Relaxed structures from a DFT study of the reaction SiHCl3(g) → SiHCl2* + Cl* (dissociative adsorption; the two halves go to the two atoms of one dimer) at whichever two nearby dimer atoms give the lowest path (bare Ge and bare Ge) on clean Si(001)-2×1, with its top layer of Ge

They can include metastable forms and reference structures, such as a clean host or a free molecule. Learned potentials proposed many of the starting structures, and made any amorphous part.

A slab (Cl3Ge16H33Si97), relaxed in r2SCAN+rVV10 with the first 64 atoms held:
149
Lattice="15.3748 0 0 0 15.3748 0 0 0 27.5" pbc="T T F"
H 1.922 0.789 6
H 5.766 0.789 6
H 9.609 0.789 6
H 13.453 0.789 6
H 1.922 3.055 6
H 5.766 3.055 6
H 9.609 3.055 6
H 13.453 3.055 6
H 1.922 4.633 6
H 5.766 4.633 6
H 9.609 4.633 6
H 13.453 4.633 6
H 1.922 6.899 6
H 5.766 6.899 6
H 9.609 6.899 6
H 13.453 6.899 6
H 1.922 8.476 6
H 5.766 8.476 6
H 9.609 8.476 6
H 13.453 8.476 6
H 1.922 10.742 6
H 5.766 10.742 6
H 9.609 10.742 6
H 13.453 10.742 6
H 1.922 12.32 6
H 5.766 12.32 6
H 9.609 12.32 6
H 13.453 12.32 6
H 1.922 14.586 6
H 5.766 14.586 6
H 9.609 14.586 6
H 13.453 14.586 6
Si 1.922 1.922 6.968
Si 5.766 1.922 6.968
Si 9.609 1.922 6.968
Si 13.453 1.922 6.968
Si 1.922 5.766 6.968
Si 5.766 5.766 6.968
Si 9.609 5.766 6.968
Si 13.453 5.766 6.968
Si 1.922 9.609 6.968
Si 5.766 9.609 6.968
Si 9.609 9.609 6.968
Si 13.453 9.609 6.968
Si 1.922 13.453 6.968
Si 5.766 13.453 6.968
Si 9.609 13.453 6.968
Si 13.453 13.453 6.968
Si 0 1.922 8.327
Si 3.844 1.922 8.327
Si 7.687 1.922 8.327
Si 11.531 1.922 8.327
Si 0 5.766 8.327
Si 3.844 5.766 8.327
Si 7.687 5.766 8.327
Si 11.531 5.766 8.327
Si 0 9.609 8.327
Si 3.844 9.609 8.327
Si 7.687 9.609 8.327
Si 11.531 9.609 8.327
Si 0 13.453 8.327
Si 3.844 13.453 8.327
Si 7.687 13.453 8.327
Si 11.531 13.453 8.327
Si 3.896 0 9.685
Si 7.674 0 9.684
Si 11.583 0 9.684
Si 15.363 0 9.683
Si 3.856 3.843 9.683
Si 7.637 3.844 9.685
Si 11.545 3.842 9.682
Si 15.322 3.844 9.684
Si 3.895 7.688 9.684
Si 7.674 7.688 9.683
Si 11.583 7.688 9.683
Si 15.362 7.687 9.683
Si 3.856 11.531 9.684
Si 7.636 11.531 9.686
Si 11.544 11.532 9.683
Si 15.323 11.531 9.685
Si 9.633 0.002 10.963
Si 1.897 3.842 10.962
Si 9.589 3.842 10.962
Si 1.944 7.685 10.964
Si 9.633 7.688 10.96
Si 1.898 11.528 10.964
Si 9.588 11.531 10.964
Si 1.946 15.373 10.964
Si 5.791 0.001 11.12
Si 13.479 0.002 11.119
Si 5.74 3.844 11.118
Si 13.425 3.844 11.119
Si 5.79 7.689 11.119
Si 13.478 7.686 11.117
Si 5.739 11.531 11.12
Si 13.426 11.531 11.119
Si 1.922 1.921 12.3
Si 9.608 1.922 12.302
Si 1.92 5.763 12.3
Si 9.609 5.764 12.291
Si 1.921 9.606 12.302
Si 9.606 9.609 12.299
Si 1.924 13.45 12.301
Si 9.612 13.454 12.298
Si 5.765 1.924 12.515
Si 13.451 1.923 12.516
Si 5.764 5.767 12.513
Si 13.446 5.765 12.515
Si 5.763 9.611 12.518
Si 13.449 9.607 12.512
Si 5.765 13.453 12.516
Si 13.457 13.454 12.513
Si 3.77 1.793 13.792
Si 11.456 1.797 13.795
Si 0.073 2.049 13.793
Si 7.759 2.06 13.796
Si 0.067 5.631 13.788
Si 7.769 5.642 13.772
Si 3.769 5.892 13.792
Si 11.449 5.902 13.794
Si 3.768 9.476 13.796
Si 11.456 9.471 13.791
Si 0.069 9.737 13.79
Si 7.764 9.744 13.786
Si 0.075 13.321 13.793
Si 7.763 13.335 13.79
Si 3.771 13.58 13.796
Si 11.462 13.589 13.789
Ge 8.624 0.01 14.606
Ge 2.908 3.843 14.602
Ge 10.588 3.849 14.601
Ge 0.924 7.683 14.594
Ge 8.597 7.693 14.635
Ge 2.909 11.527 14.607
Ge 10.61 11.532 14.584
Ge 0.936 15.373 14.602
Ge 3.318 0.001 15.405
Ge 11.007 0.003 15.407
Ge 0.525 3.842 15.406
Ge 8.207 3.86 15.401
Ge 3.303 7.682 15.402
Ge 11.002 7.689 15.423
Ge 0.523 11.527 15.407
Ge 8.237 11.539 15.387
Cl 6.927 7.435 17.138
Cl 5.246 10.302 17.411
Si 6.716 9.166 18.227
H 7.991 9.886 18.211
Cl 6.202 8.651 20.116

A slab (Cl3Ge16H33Si97), relaxed in r2SCAN+rVV10 with the first 64 atoms held:
149
Lattice="15.3748 0 0 0 15.3748 0 0 0 27.5" pbc="T T F"
H 1.922 0.789 6
H 5.766 0.789 6
H 9.609 0.789 6
H 13.453 0.789 6
H 1.922 3.055 6
H 5.766 3.055 6
H 9.609 3.055 6
H 13.453 3.055 6
H 1.922 4.633 6
H 5.766 4.633 6
H 9.609 4.633 6
H 13.453 4.633 6
H 1.922 6.899 6
H 5.766 6.899 6
H 9.609 6.899 6
H 13.453 6.899 6
H 1.922 8.476 6
H 5.766 8.476 6
H 9.609 8.476 6
H 13.453 8.476 6
H 1.922 10.742 6
H 5.766 10.742 6
H 9.609 10.742 6
H 13.453 10.742 6
H 1.922 12.32 6
H 5.766 12.32 6
H 9.609 12.32 6
H 13.453 12.32 6
H 1.922 14.586 6
H 5.766 14.586 6
H 9.609 14.586 6
H 13.453 14.586 6
Si 1.922 1.922 6.968
Si 5.766 1.922 6.968
Si 9.609 1.922 6.968
Si 13.453 1.922 6.968
Si 1.922 5.766 6.968
Si 5.766 5.766 6.968
Si 9.609 5.766 6.968
Si 13.453 5.766 6.968
Si 1.922 9.609 6.968
Si 5.766 9.609 6.968
Si 9.609 9.609 6.968
Si 13.453 9.609 6.968
Si 1.922 13.453 6.968
Si 5.766 13.453 6.968
Si 9.609 13.453 6.968
Si 13.453 13.453 6.968
Si 0 1.922 8.327
Si 3.844 1.922 8.327
Si 7.687 1.922 8.327
Si 11.531 1.922 8.327
Si 0 5.766 8.327
Si 3.844 5.766 8.327
Si 7.687 5.766 8.327
Si 11.531 5.766 8.327
Si 0 9.609 8.327
Si 3.844 9.609 8.327
Si 7.687 9.609 8.327
Si 11.531 9.609 8.327
Si 0 13.453 8.327
Si 3.844 13.453 8.327
Si 7.687 13.453 8.327
Si 11.531 13.453 8.327
Si 3.896 0 9.685
Si 7.675 0 9.685
Si 11.581 0 9.685
Si 15.361 0 9.685
Si 3.857 3.843 9.684
Si 7.637 3.844 9.685
Si 11.545 3.843 9.683
Si 15.323 3.844 9.685
Si 3.895 7.687 9.684
Si 7.674 7.687 9.683
Si 11.582 7.687 9.683
Si 15.362 7.687 9.684
Si 3.857 11.532 9.683
Si 7.637 11.532 9.684
Si 11.546 11.533 9.681
Si 15.324 11.531 9.684
Si 1.945 0 10.963
Si 9.632 -0.001 10.968
Si 1.898 3.844 10.963
Si 9.589 3.841 10.963
Si 1.945 7.688 10.964
Si 9.632 7.686 10.961
Si 1.899 11.531 10.964
Si 9.59 11.534 10.959
Si 5.791 -0.001 11.12
Si 13.477 0.001 11.121
Si 5.74 3.843 11.119
Si 13.427 3.844 11.12
Si 5.79 7.687 11.118
Si 13.477 7.688 11.119
Si 5.74 11.531 11.118
Si 13.428 11.532 11.119
Si 1.921 1.922 12.3
Si 9.608 1.922 12.304
Si 1.92 5.765 12.301
Si 9.607 5.762 12.296
Si 1.921 9.61 12.302
Si 9.608 9.613 12.287
Si 1.921 13.453 12.3
Si 9.608 13.451 12.304
Si 5.766 1.921 12.516
Si 13.45 1.923 12.517
Si 5.765 5.764 12.514
Si 13.449 5.767 12.516
Si 5.766 9.609 12.512
Si 13.45 9.61 12.513
Si 5.766 13.452 12.517
Si 13.451 13.453 12.517
Si 3.769 1.794 13.792
Si 11.455 1.8 13.797
Si 0.072 2.049 13.792
Si 7.759 2.052 13.797
Si 0.071 5.635 13.793
Si 7.766 5.629 13.78
Si 3.77 5.895 13.793
Si 11.451 5.897 13.793
Si 3.772 9.481 13.793
Si 11.45 9.484 13.784
Si 0.071 9.737 13.792
Si 7.77 9.738 13.77
Si 0.073 13.322 13.793
Si 7.76 13.319 13.799
Si 3.77 13.583 13.793
Si 11.456 13.584 13.798
Ge 8.62 -0.001 14.604
Ge 2.908 3.845 14.603
Ge 10.589 3.849 14.609
Ge 0.934 7.686 14.599
Ge 8.587 7.685 14.635
Ge 2.911 11.532 14.604
Ge 10.592 11.532 14.602
Ge 0.934 15.373 14.602
Ge 3.317 0.001 15.407
Ge 11.002 0.004 15.407
Ge 0.525 3.842 15.407
Ge 8.205 3.849 15.411
Ge 3.314 7.688 15.405
Ge 11.007 7.693 15.404
Ge 0.526 11.529 15.407
Ge 8.208 11.516 15.403
Cl 7.056 7.747 17.121
H 9.501 8.998 17.999
Si 8.574 7.98 18.497
Cl 9.497 6.196 18.735
Cl 7.734 8.573 20.241

A slab (Cl3Ge16H33Si97), relaxed in r2SCAN+rVV10 with the first 64 atoms held:
149
Lattice="15.3748 0 0 0 15.3748 0 0 0 27.5" pbc="T T F"
H 1.922 0.789 6
H 5.766 0.789 6
H 9.609 0.789 6
H 13.453 0.789 6
H 1.922 3.055 6
H 5.766 3.055 6
H 9.609 3.055 6
H 13.453 3.055 6
H 1.922 4.633 6
H 5.766 4.633 6
H 9.609 4.633 6
H 13.453 4.633 6
H 1.922 6.899 6
H 5.766 6.899 6
H 9.609 6.899 6
H 13.453 6.899 6
H 1.922 8.476 6
H 5.766 8.476 6
H 9.609 8.476 6
H 13.453 8.476 6
H 1.922 10.742 6
H 5.766 10.742 6
H 9.609 10.742 6
H 13.453 10.742 6
H 1.922 12.32 6
H 5.766 12.32 6
H 9.609 12.32 6
H 13.453 12.32 6
H 1.922 14.586 6
H 5.766 14.586 6
H 9.609 14.586 6
H 13.453 14.586 6
Si 1.922 1.922 6.968
Si 5.766 1.922 6.968
Si 9.609 1.922 6.968
Si 13.453 1.922 6.968
Si 1.922 5.766 6.968
Si 5.766 5.766 6.968
Si 9.609 5.766 6.968
Si 13.453 5.766 6.968
Si 1.922 9.609 6.968
Si 5.766 9.609 6.968
Si 9.609 9.609 6.968
Si 13.453 9.609 6.968
Si 1.922 13.453 6.968
Si 5.766 13.453 6.968
Si 9.609 13.453 6.968
Si 13.453 13.453 6.968
Si 0 1.922 8.327
Si 3.844 1.922 8.327
Si 7.687 1.922 8.327
Si 11.531 1.922 8.327
Si 0 5.766 8.327
Si 3.844 5.766 8.327
Si 7.687 5.766 8.327
Si 11.531 5.766 8.327
Si 0 9.609 8.327
Si 3.844 9.609 8.327
Si 7.687 9.609 8.327
Si 11.531 9.609 8.327
Si 0 13.453 8.327
Si 3.844 13.453 8.327
Si 7.687 13.453 8.327
Si 11.531 13.453 8.327
Si 3.895 0 9.683
Si 7.675 -0.001 9.684
Si 11.582 -0.001 9.685
Si 15.361 -0.001 9.684
Si 3.857 3.844 9.684
Si 7.633 3.844 9.682
Si 11.544 3.844 9.682
Si 15.326 3.844 9.681
Si 3.895 7.687 9.683
Si 7.675 7.688 9.684
Si 11.582 7.688 9.685
Si 15.362 7.688 9.684
Si 3.856 11.531 9.684
Si 7.636 11.531 9.685
Si 11.543 11.531 9.685
Si 15.322 11.531 9.684
Si 1.945 0 10.963
Si 1.899 3.844 10.963
Si 9.583 3.844 10.957
Si 1.946 7.688 10.963
Si 9.633 7.691 10.966
Si 1.898 11.531 10.963
Si 9.585 11.531 10.967
Si 9.633 15.371 10.966
Si 5.79 0.001 11.117
Si 5.74 3.844 11.119
Si 13.431 3.844 11.113
Si 5.79 7.686 11.117
Si 13.478 7.69 11.119
Si 5.74 11.531 11.119
Si 13.427 11.531 11.121
Si 13.478 15.372 11.119
Si 1.923 1.922 12.299
Si 9.607 1.923 12.294
Si 1.923 5.766 12.299
Si 9.607 5.764 12.294
Si 1.921 9.609 12.3
Si 9.611 9.612 12.308
Si 1.921 13.453 12.299
Si 9.611 13.45 12.308
Si 5.767 1.922 12.514
Si 13.458 1.924 12.507
Si 5.767 5.766 12.515
Si 13.458 5.763 12.508
Si 5.763 9.607 12.512
Si 13.452 9.61 12.518
Si 5.763 13.455 12.512
Si 13.452 13.452 12.519
Si 3.772 1.794 13.792
Si 11.461 1.801 13.776
Si 7.762 2.049 13.791
Si 0.074 2.05 13.791
Si 0.075 5.635 13.791
Si 7.763 5.636 13.791
Si 3.771 5.896 13.792
Si 11.461 5.888 13.776
Si 3.77 9.481 13.791
Si 11.459 9.486 13.802
Si 0.073 9.738 13.793
Si 7.755 9.734 13.792
Si 0.074 13.322 13.793
Si 7.755 13.326 13.792
Si 3.769 13.583 13.791
Si 11.458 13.578 13.802
Ge 0.935 -0.001 14.602
Ge 8.624 -0.001 14.604
Ge 2.909 3.845 14.601
Ge 10.598 3.845 14.595
Ge 0.935 7.686 14.602
Ge 8.624 7.686 14.604
Ge 2.909 11.532 14.602
Ge 10.599 11.532 14.638
Ge 3.318 0.001 15.405
Ge 11.012 0.017 15.39
Ge 0.527 3.843 15.405
Ge 8.217 3.842 15.404
Ge 3.317 7.688 15.405
Ge 11.013 7.672 15.39
Ge 0.527 11.53 15.407
Ge 8.196 11.53 15.398
Cl 10.479 13.176 18.147
Cl 10.449 9.865 18.155
H 8.224 11.542 18.907
Si 9.682 11.53 19.041
Cl 10.184 11.53 21.009

A slab (Cl3Ge16H33Si97), relaxed in r2SCAN+rVV10 with the first 64 atoms held:
149
Lattice="15.3748 0 0 0 15.3748 0 0 0 27.5" pbc="T T F"
H 1.922 0.789 6
H 5.766 0.789 6
H 9.609 0.789 6
H 13.453 0.789 6
H 1.922 3.055 6
H 5.766 3.055 6
H 9.609 3.055 6
H 13.453 3.055 6
H 1.922 4.633 6
H 5.766 4.633 6
H 9.609 4.633 6
H 13.453 4.633 6
H 1.922 6.899 6
H 5.766 6.899 6
H 9.609 6.899 6
H 13.453 6.899 6
H 1.922 8.476 6
H 5.766 8.476 6
H 9.609 8.476 6
H 13.453 8.476 6
H 1.922 10.742 6
H 5.766 10.742 6
H 9.609 10.742 6
H 13.453 10.742 6
H 1.922 12.32 6
H 5.766 12.32 6
H 9.609 12.32 6
H 13.453 12.32 6
H 1.922 14.586 6
H 5.766 14.586 6
H 9.609 14.586 6
H 13.453 14.586 6
Si 1.922 1.922 6.968
Si 5.766 1.922 6.968
Si 9.609 1.922 6.968
Si 13.453 1.922 6.968
Si 1.922 5.766 6.968
Si 5.766 5.766 6.968
Si 9.609 5.766 6.968
Si 13.453 5.766 6.968
Si 1.922 9.609 6.968
Si 5.766 9.609 6.968
Si 9.609 9.609 6.968
Si 13.453 9.609 6.968
Si 1.922 13.453 6.968
Si 5.766 13.453 6.968
Si 9.609 13.453 6.968
Si 13.453 13.453 6.968
Si 0 1.922 8.327
Si 3.844 1.922 8.327
Si 7.687 1.922 8.327
Si 11.531 1.922 8.327
Si 0 5.766 8.327
Si 3.844 5.766 8.327
Si 7.687 5.766 8.327
Si 11.531 5.766 8.327
Si 0 9.609 8.327
Si 3.844 9.609 8.327
Si 7.687 9.609 8.327
Si 11.531 9.609 8.327
Si 0 13.453 8.327
Si 3.844 13.453 8.327
Si 7.687 13.453 8.327
Si 11.531 13.453 8.327
Si 3.897 0 9.686
Si 7.68 0.001 9.691
Si 11.582 0 9.689
Si 15.361 0 9.687
Si 3.857 3.843 9.684
Si 7.633 3.841 9.682
Si 11.546 3.84 9.679
Si 15.331 3.841 9.681
Si 3.894 7.687 9.687
Si 7.66 7.69 9.678
Si 11.572 7.688 9.683
Si 15.364 7.688 9.683
Si 3.862 11.532 9.683
Si 7.639 11.531 9.687
Si 11.547 11.533 9.681
Si 15.331 11.532 9.683
Si 1.946 0.001 10.966
Si 9.639 0.005 10.983
Si 1.901 3.844 10.967
Si 9.587 3.835 10.952
Si 1.945 7.687 10.968
Si 9.614 7.693 10.953
Si 1.906 11.532 10.964
Si 9.594 11.535 10.964
Si 5.792 0.001 11.124
Si 13.476 0 11.126
Si 5.738 3.844 11.121
Si 13.433 3.831 11.106
Si 5.786 7.688 11.128
Si 13.472 7.688 11.109
Si 5.743 11.53 11.124
Si 13.432 11.538 11.112
Si 1.923 1.922 12.304
Si 9.61 1.934 12.322
Si 1.919 5.764 12.306
Si 9.556 5.761 12.256
Si 1.927 9.613 12.301
Si 9.578 9.613 12.286
Si 9.607 13.45 12.313
Si 1.923 13.453 12.302
Si 5.766 1.923 12.52
Si 13.454 1.924 12.524
Si 5.764 5.761 12.522
Si 13.476 5.757 12.486
Si 5.77 9.613 12.526
Si 13.476 9.613 12.499
Si 5.765 13.453 12.519
Si 13.456 13.451 12.522
Si 11.439 5.78 13.676
Si 11.462 9.59 13.74
Si 3.77 1.796 13.798
Si 11.464 1.796 13.819
Si 0.075 2.053 13.799
Si 7.756 2.059 13.809
Si 0.072 5.632 13.796
Si 7.771 5.632 13.779
Si 3.766 5.897 13.801
Si 3.771 9.476 13.802
Si 0.084 9.738 13.788
Si 7.778 9.73 13.791
Si 0.077 13.32 13.797
Si 7.757 13.324 13.806
Si 3.769 13.579 13.797
Si 11.461 13.587 13.807
Ge 0.935 -0.001 14.604
Ge 8.616 0.005 14.605
Ge 2.905 3.847 14.608
Ge 0.92 7.685 14.615
Ge 2.906 11.527 14.608
Ge 10.537 11.58 14.644
Ge 10.547 3.813 14.657
Ge 8.297 7.676 14.906
Ge 10.799 7.666 14.984
Ge 3.317 0 15.41
Ge 10.999 0 15.413
Ge 0.518 3.845 15.417
Ge 8.156 3.859 15.436
Ge 3.314 7.686 15.427
Ge 0.52 11.525 15.413
Ge 8.158 11.522 15.429
Cl 7.589 7.665 16.985
Cl 13.775 8.052 17.001
Si 11.824 7.368 17.093
Cl 11.868 5.347 17.507
H 11.203 8.032 18.256

A slab (Cl3Ge16H33Si97), relaxed in r2SCAN+rVV10 with the first 64 atoms held:
149
Lattice="15.3748 0 0 0 15.3748 0 0 0 27.5" pbc="T T F"
H 1.922 0.789 6
H 5.766 0.789 6
H 9.609 0.789 6
H 13.453 0.789 6
H 1.922 3.055 6
H 5.766 3.055 6
H 9.609 3.055 6
H 13.453 3.055 6
H 1.922 4.633 6
H 5.766 4.633 6
H 9.609 4.633 6
H 13.453 4.633 6
H 1.922 6.899 6
H 5.766 6.899 6
H 9.609 6.899 6
H 13.453 6.899 6
H 1.922 8.476 6
H 5.766 8.476 6
H 9.609 8.476 6
H 13.453 8.476 6
H 1.922 10.742 6
H 5.766 10.742 6
H 9.609 10.742 6
H 13.453 10.742 6
H 1.922 12.32 6
H 5.766 12.32 6
H 9.609 12.32 6
H 13.453 12.32 6
H 1.922 14.586 6
H 5.766 14.586 6
H 9.609 14.586 6
H 13.453 14.586 6
Si 1.922 1.922 6.968
Si 5.766 1.922 6.968
Si 9.609 1.922 6.968
Si 13.453 1.922 6.968
Si 1.922 5.766 6.968
Si 5.766 5.766 6.968
Si 9.609 5.766 6.968
Si 13.453 5.766 6.968
Si 1.922 9.609 6.968
Si 5.766 9.609 6.968
Si 9.609 9.609 6.968
Si 13.453 9.609 6.968
Si 1.922 13.453 6.968
Si 5.766 13.453 6.968
Si 9.609 13.453 6.968
Si 13.453 13.453 6.968
Si 0 1.922 8.327
Si 3.844 1.922 8.327
Si 7.687 1.922 8.327
Si 11.531 1.922 8.327
Si 0 5.766 8.327
Si 3.844 5.766 8.327
Si 7.687 5.766 8.327
Si 11.531 5.766 8.327
Si 0 9.609 8.327
Si 3.844 9.609 8.327
Si 7.687 9.609 8.327
Si 11.531 9.609 8.327
Si 0 13.453 8.327
Si 3.844 13.453 8.327
Si 7.687 13.453 8.327
Si 11.531 13.453 8.327
Si 3.896 0 9.685
Si 7.679 0 9.69
Si 11.581 0 9.689
Si 15.36 0 9.688
Si 3.859 3.843 9.684
Si 7.636 3.842 9.683
Si 11.546 3.841 9.679
Si 15.33 3.842 9.681
Si 3.895 7.687 9.687
Si 7.664 7.687 9.68
Si 11.572 7.687 9.684
Si 15.363 7.687 9.684
Si 3.859 11.531 9.684
Si 7.636 11.533 9.683
Si 11.546 11.534 9.679
Si 15.33 11.533 9.681
Si 1.945 0 10.965
Si 9.637 -0.001 10.981
Si 1.902 3.845 10.965
Si 9.591 3.835 10.956
Si 1.945 7.688 10.969
Si 9.618 7.687 10.958
Si 1.902 11.531 10.966
Si 9.59 11.538 10.956
Si 5.792 0 11.122
Si 13.474 0 11.127
Si 5.741 3.844 11.122
Si 13.433 3.834 11.108
Si 5.788 7.687 11.127
Si 13.472 7.688 11.111
Si 5.741 11.531 11.121
Si 13.433 11.542 11.108
Si 1.922 1.923 12.302
Si 9.606 1.928 12.316
Si 1.925 5.765 12.306
Si 9.57 5.755 12.273
Si 1.924 9.611 12.306
Si 9.569 9.618 12.272
Si 9.606 13.445 12.315
Si 1.922 13.453 12.302
Si 5.766 1.922 12.518
Si 13.451 1.925 12.523
Si 5.772 5.76 12.523
Si 13.476 5.757 12.493
Si 5.772 9.615 12.522
Si 13.475 9.618 12.493
Si 5.766 13.453 12.518
Si 13.451 13.451 12.524
Si 11.453 5.781 13.714
Si 11.451 9.597 13.712
Si 3.769 1.796 13.795
Si 11.458 1.795 13.812
Si 0.075 2.051 13.796
Si 7.755 2.056 13.807
Si 0.077 5.633 13.798
Si 7.778 5.64 13.787
Si 3.775 5.897 13.798
Si 3.775 9.481 13.798
Si 0.076 9.74 13.798
Si 7.776 9.735 13.786
Si 0.075 13.321 13.796
Si 7.755 13.318 13.806
Si 3.77 13.581 13.795
Si 11.458 13.582 13.812
Ge 0.936 -0.001 14.604
Ge 8.615 0 14.603
Ge 2.911 3.847 14.609
Ge 0.936 7.687 14.605
Ge 2.911 11.53 14.609
Ge 10.535 3.805 14.653
Ge 10.534 11.573 14.654
Ge 8.299 7.688 14.909
Ge 10.802 7.689 14.983
Ge 3.318 0.001 15.408
Ge 10.997 0.002 15.411
Ge 0.524 3.841 15.415
Ge 8.152 3.856 15.435
Ge 3.319 7.689 15.416
Ge 0.524 11.531 15.416
Ge 8.151 11.518 15.435
Cl 7.561 7.687 16.972
H 13.3 7.715 17.03
Si 11.819 7.704 17.103
Cl 11.274 6.017 18.132
Cl 11.249 9.393 18.116

A slab (Cl3Ge16H33Si97), relaxed in r2SCAN+rVV10 with the first 64 atoms held:
149
Lattice="15.3748 0 0 0 15.3748 0 0 0 27.5" pbc="T T F"
H 1.922 0.789 6
H 5.766 0.789 6
H 9.609 0.789 6
H 13.453 0.789 6
H 1.922 3.055 6
H 5.766 3.055 6
H 9.609 3.055 6
H 13.453 3.055 6
H 1.922 4.633 6
H 5.766 4.633 6
H 9.609 4.633 6
H 13.453 4.633 6
H 1.922 6.899 6
H 5.766 6.899 6
H 9.609 6.899 6
H 13.453 6.899 6
H 1.922 8.476 6
H 5.766 8.476 6
H 9.609 8.476 6
H 13.453 8.476 6
H 1.922 10.742 6
H 5.766 10.742 6
H 9.609 10.742 6
H 13.453 10.742 6
H 1.922 12.32 6
H 5.766 12.32 6
H 9.609 12.32 6
H 13.453 12.32 6
H 1.922 14.586 6
H 5.766 14.586 6
H 9.609 14.586 6
H 13.453 14.586 6
Si 1.922 1.922 6.968
Si 5.766 1.922 6.968
Si 9.609 1.922 6.968
Si 13.453 1.922 6.968
Si 1.922 5.766 6.968
Si 5.766 5.766 6.968
Si 9.609 5.766 6.968
Si 13.453 5.766 6.968
Si 1.922 9.609 6.968
Si 5.766 9.609 6.968
Si 9.609 9.609 6.968
Si 13.453 9.609 6.968
Si 1.922 13.453 6.968
Si 5.766 13.453 6.968
Si 9.609 13.453 6.968
Si 13.453 13.453 6.968
Si 0 1.922 8.327
Si 3.844 1.922 8.327
Si 7.687 1.922 8.327
Si 11.531 1.922 8.327
Si 0 5.766 8.327
Si 3.844 5.766 8.327
Si 7.687 5.766 8.327
Si 11.531 5.766 8.327
Si 0 9.609 8.327
Si 3.844 9.609 8.327
Si 7.687 9.609 8.327
Si 11.531 9.609 8.327
Si 0 13.453 8.327
Si 3.844 13.453 8.327
Si 7.687 13.453 8.327
Si 11.531 13.453 8.327
Si 3.884 0.004 9.677
Si 7.67 0 9.68
Si 11.585 0.002 9.682
Si 15.361 0.002 9.681
Si 3.858 3.844 9.689
Si 7.638 3.843 9.692
Si 11.536 3.839 9.691
Si 15.322 3.844 9.687
Si 3.891 7.685 9.682
Si 7.676 7.69 9.69
Si 11.582 7.688 9.687
Si 15.363 7.686 9.684
Si 3.855 11.531 9.679
Si 7.644 11.53 9.682
Si 11.56 11.531 9.674
Si 15.329 11.531 9.684
Si 9.607 11.515 10.945
Si 1.94 0.003 10.964
Si 9.633 0.012 10.955
Si 1.897 3.847 10.968
Si 9.582 3.845 10.985
Si 1.944 7.684 10.966
Si 9.638 7.676 10.976
Si 1.902 11.53 10.966
Si 5.777 0.02 11.103
Si 13.48 0.008 11.117
Si 13.424 3.845 11.122
Si 5.742 3.854 11.13
Si 5.783 7.674 11.115
Si 13.48 7.679 11.118
Si 5.742 11.525 11.107
Si 13.434 11.528 11.119
Si 1.917 1.923 12.303
Si 9.6 1.909 12.325
Si 1.92 5.767 12.312
Si 9.583 5.761 12.322
Si 1.92 9.606 12.3
Si 9.609 9.619 12.297
Si 9.63 13.443 12.253
Si 1.922 13.456 12.298
Si 5.757 1.927 12.52
Si 13.447 1.924 12.521
Si 5.777 5.769 12.541
Si 13.438 5.762 12.523
Si 5.737 9.602 12.496
Si 13.461 9.603 12.511
Si 5.72 13.465 12.47
Si 13.471 13.458 12.504
Si 7.75 9.567 13.721
Si 7.744 13.449 13.67
Si 3.762 1.8 13.796
Si 11.452 1.807 13.807
Si 0.069 2.051 13.798
Si 7.739 2.075 13.822
Si 0.063 5.637 13.796
Si 7.778 5.686 13.814
Si 3.773 5.906 13.805
Si 11.441 5.901 13.801
Si 11.47 9.416 13.793
Si 3.761 9.474 13.794
Si 0.076 9.732 13.794
Si 0.082 13.325 13.798
Si 3.761 13.592 13.795
Si 11.468 13.619 13.764
Ge 0.94 0.004 14.609
Ge 2.907 3.855 14.609
Ge 10.565 3.857 14.611
Ge 0.935 7.681 14.609
Ge 2.924 11.532 14.606
Ge 10.783 11.519 14.584
Ge 8.625 0.045 14.656
Ge 8.312 11.524 14.947
Ge 8.454 7.668 14.985
Ge 3.328 0.006 15.418
Ge 11.028 0.002 15.423
Ge 0.522 3.846 15.408
Ge 8.189 3.874 15.41
Ge 3.32 7.695 15.427
Ge 10.985 7.67 15.437
Ge 0.531 11.528 15.413
Cl 7.404 7.861 16.926
Cl 5.405 11.248 17.036
Si 7.381 11.827 17.102
Cl 7.426 13.851 17.524
H 8.015 11.136 18.24
